Relaxed crystal structures

LaTa7O19 (Pm), relaxed in HSE06:
{"group": "Pm", "cell": {"a": 10.285, "b": 3.874, "c": 9.117, "beta": 89.45}, "sites": [["La", "1b", 0.2552, 0.5, 0.4098], ["Ta", "1a", 0.0013, 0, 0.0051], ["Ta", "1a", -0.0202, 0, 0.359], ["Ta", "1a", 0.3261, 0, 0.1029], ["Ta", "1a", 0.6785, 0, 0.1132], ["Ta", "1a", 0.1904, 0, 0.7098], ["Ta", "1a", 0.808, 0, 0.7164], ["Ta", "1a", 0.5228, 0, 0.4853], ["O", "1b", 0.0111, 0.5, -0.0036], ["O", "1b", 0.0109, 0.5, 0.3554], ["O", "1b", 0.3088, 0.5, 0.1243], ["O", "1b", 0.6807, 0.5, 0.0995], ["O", "1b", 0.1949, 0.5, 0.6879], ["O", "1b", 0.8057, 0.5, 0.7206], ["O", "1b", 0.493, 0.5, 0.4685], ["O", "1a", 0.1226, 0, 0.1822], ["O", "1a", 0.8758, 0, 0.1819], ["O", "1a", 0.216, 0, 0.9206], ["O", "1a", 0.8061, 0, 0.9353], ["O", "1a", 0.0047, 0, 0.775], ["O", "1a", 0.1281, 0, 0.4973], ["O", "1a", 0.863, 0, 0.5115], ["O", "1a", 0.3668, 0, 0.3112], ["O", "1a", 0.637, 0, 0.3174], ["O", "1a", 0.3562, 0, 0.603], ["O", "1a", 0.6295, 0, 0.6473], ["O", "1a", 0.4997, 0, 0.0386]]}

YTa7O19 (Pm), relaxed in HSE06:
{"group": "Pm", "cell": {"a": 10.251, "b": 3.857, "c": 9.088, "beta": 89.43}, "sites": [["Y", "1b", 0.2575, 0.5, 0.4188], ["Ta", "1a", -0.0025, 0, 0.0023], ["Ta", "1a", -0.0103, 0, 0.3564], ["Ta", "1a", 0.3203, 0, 0.1125], ["Ta", "1a", 0.6768, 0, 0.1141], ["Ta", "1a", 0.1949, 0, 0.7106], ["Ta", "1a", 0.8108, 0, 0.7126], ["Ta", "1a", 0.5191, 0, 0.4854], ["O", "1b", 0.0113, 0.5, -0.0068], ["O", "1b", 0.0276, 0.5, 0.3554], ["O", "1b", 0.3047, 0.5, 0.1431], ["O", "1b", 0.6804, 0.5, 0.0985], ["O", "1b", 0.1926, 0.5, 0.6772], ["O", "1b", 0.8064, 0.5, 0.7186], ["O", "1b", 0.4817, 0.5, 0.4683], ["O", "1a", 0.1201, 0, 0.1753], ["O", "1a", 0.8757, 0, 0.1845], ["O", "1a", 0.222, 0, 0.9205], ["O", "1a", 0.8044, 0, 0.9342], ["O", "1a", 0.0057, 0, 0.7744], ["O", "1a", 0.1421, 0, 0.4905], ["O", "1a", 0.871, 0, 0.5092], ["O", "1a", 0.3564, 0, 0.3252], ["O", "1a", 0.6347, 0, 0.3188], ["O", "1a", 0.3633, 0, 0.6205], ["O", "1a", 0.6325, 0, 0.6419], ["O", "1a", 0.4954, 0, 0.0477]]}

AlTa7O19 (C2/m), relaxed in HSE06:
{"group": "C2/m", "cell": {"a": 12.811, "b": 3.827, "c": 29.527, "beta": 94.35}, "sites": [["Al", "4i", 0.2245, 0, 0.4624], ["Ta", "4i", 0.0778, 0, -0.4552], ["Ta", "4i", 0.0974, 0, -0.3241], ["Ta", "4i", 0.1172, 0, -0.192], ["Ta", "4i", 0.1375, 0, -0.0597], ["Ta", "4i", 0.1579, 0, 0.0729], ["Ta", "4i", 0.1784, 0, 0.2058], ["Ta", "4i", 0.1978, 0, 0.339], ["O", "4i", 0.083, 0, -0.3941], ["O", "4i", 0.1094, 0, -0.2625], ["O", "4i", 0.1283, 0, -0.1303], ["O", "4i", 0.1491, 0, 0.0021], ["O", "4i", 0.1691, 0, 0.1347], ["O", "4i", 0.1905, 0, 0.2676], ["O", "4i", 0.2057, 0, 0.401], ["O", "4i", 0.0102, 0, 0.0662], ["O", "4i", 0.0305, 0, 0.1991], ["O", "4i", 0.0506, 0, 0.3302], ["O", "4i", 0.0713, 0, 0.4705], ["O", "4i", 0.2405, 0, -0.4716], ["O", "4i", 0.2639, 0, -0.3334], ["O", "4i", 0.2843, 0, -0.1997], ["O", "4i", 0.3046, 0, -0.0672], ["O", "4i", 0.325, 0, 0.0655], ["O", "4i", 0.3453, 0, 0.1978], ["O", "4i", 0.3646, 0, 0.3305], ["O", "4i", 0.3834, 0, 0.4599]]}

LaTa7O19 (P1), relaxed in HSE06:
{"group": "P1", "cell": {"a": 10.274, "b": 3.888, "c": 9.108, "alpha": 90.03, "beta": 89.5, "gamma": 90}, "sites": [["La", "1a", 0.2552, 0.5009, 0.4097], ["Ta", "1a", 0.0014, -0.0222, 0.0046], ["Ta", "1a", -0.0202, 0.0014, 0.3588], ["Ta", "1a", 0.3261, 0.0002, 0.1032], ["Ta", "1a", 0.6788, 0.0246, 0.1128], ["Ta", "1a", 0.1908, 0.0025, 0.7096], ["Ta", "1a", 0.8084, 0.0384, 0.7162], ["Ta", "1a", 0.5231, 0.0006, 0.4852], ["O", "1a", 0.0105, 0.4998, -0.0033], ["O", "1a", 0.0105, 0.5003, 0.3556], ["O", "1a", 0.3095, 0.4996, 0.1243], ["O", "1a", 0.6807, 0.5024, 0.0999], ["O", "1a", 0.1946, 0.5015, 0.6882], ["O", "1a", 0.8067, 0.5099, 0.7197], ["O", "1a", 0.4932, 0.5016, 0.4693], ["O", "1a", 0.1228, -0.0012, 0.1823], ["O", "1a", 0.8757, -0.0028, 0.1815], ["O", "1a", 0.2154, -0.0026, 0.921], ["O", "1a", 0.8053, -0.0004, 0.9347], ["O", "1a", 0.0046, 0.0033, 0.7752], ["O", "1a", 0.1284, 0.0005, 0.4972], ["O", "1a", 0.863, 0.0024, 0.5112], ["O", "1a", 0.3667, 0.0005, 0.3118], ["O", "1a", 0.637, 0.0036, 0.3175], ["O", "1a", 0.3565, 0.002, 0.6039], ["O", "1a", 0.6299, 0.004, 0.6475], ["O", "1a", 0.4997, 0.0002, 0.0386]]}

LaNb7O19 (P1), relaxed in HSE06:
{"group": "P1", "cell": {"a": 10.233, "b": 3.951, "c": 9.049, "alpha": 89.89, "beta": 89.42, "gamma": 89.7}, "sites": [["La", "1a", 0.2538, 0.5177, 0.4064], ["Nb", "1a", 0.0036, -0.0556, 0.0048], ["Nb", "1a", -0.0216, 0.0456, 0.3591], ["Nb", "1a", 0.3274, 0.0383, 0.1016], ["Nb", "1a", 0.6795, 0.0504, 0.113], ["Nb", "1a", 0.1918, 0.0378, 0.7084], ["Nb", "1a", 0.8096, 0.066, 0.7188], ["Nb", "1a", 0.5238, 0.0245, 0.4866], ["O", "1a", 0.0074, 0.4993, -0.0024], ["O", "1a", 0.0085, 0.5076, 0.3553], ["O", "1a", 0.3111, 0.5018, 0.1206], ["O", "1a", 0.6805, 0.4971, 0.1053], ["O", "1a", 0.1927, 0.5003, 0.6877], ["O", "1a", 0.8064, 0.5108, 0.7193], ["O", "1a", 0.4921, 0.4979, 0.471], ["O", "1a", 0.123, -0.0034, 0.1809], ["O", "1a", 0.8763, -0.0077, 0.1817], ["O", "1a", 0.2146, -0.008, 0.9199], ["O", "1a", 0.8016, -0.0054, 0.9341], ["O", "1a", 0.0038, 0.0022, 0.7758], ["O", "1a", 0.1291, 0.0061, 0.4945], ["O", "1a", 0.8635, 0.0077, 0.5118], ["O", "1a", 0.3645, 0.0062, 0.3094], ["O", "1a", 0.6356, -0.0012, 0.3188], ["O", "1a", 0.3557, -0.0077, 0.606], ["O", "1a", 0.6302, 0.0095, 0.6473], ["O", "1a", 0.5008, 0.0038, 0.0375]]}

NdTa7O19 (P1), relaxed in HSE06:
{"group": "P1", "cell": {"a": 10.263, "b": 3.881, "c": 9.104, "alpha": 90.02, "beta": 89.45, "gamma": 90}, "sites": [["Nd", "1a", 0.2581, 0.5009, 0.4179], ["Ta", "1a", -0.0001, -0.0193, 0.0045], ["Ta", "1a", -0.0163, 0.0018, 0.3582], ["Ta", "1a", 0.3237, 0.0005, 0.1083], ["Ta", "1a", 0.6781, 0.0219, 0.1128], ["Ta", "1a", 0.1917, 0.002, 0.7114], ["Ta", "1a", 0.8094, 0.0366, 0.7147], ["Ta", "1a", 0.5229, 0.0005, 0.4852], ["O", "1a", 0.0105, 0.4997, -0.0051], ["O", "1a", 0.0169, 0.5006, 0.3554], ["O", "1a", 0.3074, 0.4999, 0.1322], ["O", "1a", 0.6806, 0.5024, 0.0994], ["O", "1a", 0.1947, 0.5014, 0.6863], ["O", "1a", 0.8078, 0.5098, 0.7188], ["O", "1a", 0.4916, 0.5014, 0.4698], ["O", "1a", 0.1215, -0.0006, 0.1795], ["O", "1a", 0.8757, -0.0026, 0.1825], ["O", "1a", 0.2182, -0.0023, 0.9212], ["O", "1a", 0.8047, 0.0001, 0.9342], ["O", "1a", 0.0053, 0.0032, 0.7749], ["O", "1a", 0.1322, 0.0006, 0.4961], ["O", "1a", 0.8654, 0.003, 0.5101], ["O", "1a", 0.3639, 0.0005, 0.3172], ["O", "1a", 0.6367, 0.0034, 0.3179], ["O", "1a", 0.3578, 0.0019, 0.6072], ["O", "1a", 0.6308, 0.0037, 0.6468], ["O", "1a", 0.4979, 0.0004, 0.0426]]}

AcTa7O19 (P1), relaxed in HSE06:
{"group": "P1", "cell": {"a": 10.303, "b": 3.899, "c": 9.116, "alpha": 90.04, "beta": 89.64, "gamma": 90.02}, "sites": [["Ac", "1a", 0.2516, 0.5009, 0.3995], ["Ta", "1a", 0.0039, -0.0247, 0.0057], ["Ta", "1a", -0.0267, 0.0004, 0.361], ["Ta", "1a", 0.3322, -0.0001, 0.0951], ["Ta", "1a", 0.6807, 0.0286, 0.1131], ["Ta", "1a", 0.1889, 0.0032, 0.708], ["Ta", "1a", 0.8069, 0.0409, 0.7186], ["Ta", "1a", 0.5242, 0.001, 0.4852], ["O", "1a", 0.01, 0.5005, -0.001], ["O", "1a", 0.001, 0.4996, 0.3558], ["O", "1a", 0.3133, 0.4994, 0.1118], ["O", "1a", 0.6811, 0.5029, 0.1016], ["O", "1a", 0.1964, 0.5017, 0.6916], ["O", "1a", 0.8064, 0.51, 0.7205], ["O", "1a", 0.4968, 0.502, 0.4693], ["O", "1a", 0.1242, -0.002, 0.186], ["O", "1a", 0.8759, -0.0024, 0.1801], ["O", "1a", 0.2123, -0.0026, 0.9207], ["O", "1a", 0.8059, -0.0007, 0.9352], ["O", "1a", 0.004, 0.0039, 0.7759], ["O", "1a", 0.1203, 0.0004, 0.501], ["O", "1a", 0.8577, 0.001, 0.5123], ["O", "1a", 0.3737, 0.0005, 0.3013], ["O", "1a", 0.638, 0.004, 0.3172], ["O", "1a", 0.3534, 0.0022, 0.5959], ["O", "1a", 0.6285, 0.0048, 0.6495], ["O", "1a", 0.5039, 0, 0.0305]]}

Ta7O16(BO3) (Pm), relaxed in HSE06:
{"group": "Pm", "cell": {"a": 9.251, "b": 3.822, "c": 10.314, "beta": 91.1}, "sites": [["Ta", "1a", 0, 0, 0], ["Ta", "1a", 0.0033, 0, 0.3606], ["Ta", "1a", 0.1063, 0, 0.6758], ["Ta", "1a", 0.3892, 0, 0.8729], ["Ta", "1a", 0.4032, 0, 0.4965], ["Ta", "1a", 0.6339, 0, 0.2197], ["Ta", "1a", 0.7622, 0, 0.6749], ["B", "1a", 0.6582, 0, 0.9641], ["O", "1a", 0.0523, 0, 0.1801], ["O", "1a", 0.1794, 0, 0.4908], ["O", "1a", 0.1958, 0, 0.9195], ["O", "1a", 0.3365, 0, 0.6934], ["O", "1a", 0.4699, 0, 0.3206], ["O", "1a", 0.5326, 0, 0.0352], ["O", "1a", 0.5949, 0, 0.5678], ["O", "1a", 0.6326, 0, 0.8349], ["O", "1a", 0.7824, 0, 0.035], ["O", "1a", 0.7988, 0, 0.3287], ["O", "1a", 0.931, 0, 0.5597], ["O", "1a", 0.9423, 0, 0.8018], ["O", "1b", 0.0231, 0.5, 0.3677], ["O", "1b", 0.1246, 0.5, 0.6986], ["O", "1b", 0.3867, 0.5, 0.4932], ["O", "1b", 0.4125, 0.5, 0.8834], ["O", "1b", 0.6421, 0.5, 0.1957], ["O", "1b", 0.764, 0.5, 0.6874], ["O", "1b", 0.9919, 0.5, 0.9927]]}

Ta7O16(BO3) (Pm), relaxed in r2SCAN:
{"group": "Pm", "cell": {"a": 9.257, "b": 3.831, "c": 10.302, "beta": 91.11}, "sites": [["Ta", "1a", 0, 0, 0], ["Ta", "1a", 0.0043, 0, 0.3613], ["Ta", "1a", 0.1071, 0, 0.6779], ["Ta", "1a", 0.3897, 0, 0.8728], ["Ta", "1a", 0.403, 0, 0.4954], ["Ta", "1a", 0.6348, 0, 0.2201], ["Ta", "1a", 0.7622, 0, 0.674], ["B", "1a", 0.6587, 0, 0.964], ["O", "1a", 0.0541, 0, 0.1807], ["O", "1a", 0.1801, 0, 0.4916], ["O", "1a", 0.1946, 0, 0.916], ["O", "1a", 0.3393, 0, 0.6929], ["O", "1a", 0.4686, 0, 0.3186], ["O", "1a", 0.533, 0, 0.0356], ["O", "1a", 0.5958, 0, 0.5655], ["O", "1a", 0.6329, 0, 0.8344], ["O", "1a", 0.7832, 0, 0.035], ["O", "1a", 0.7992, 0, 0.3305], ["O", "1a", 0.9323, 0, 0.5607], ["O", "1a", 0.9414, 0, 0.8028], ["O", "1b", 0.0237, 0.5, 0.3688], ["O", "1b", 0.126, 0.5, 0.6999], ["O", "1b", 0.387, 0.5, 0.4921], ["O", "1b", 0.4125, 0.5, 0.8844], ["O", "1b", 0.6444, 0.5, 0.1959], ["O", "1b", 0.7642, 0.5, 0.6868], ["O", "1b", 0.9936, 0.5, 0.9939]]}
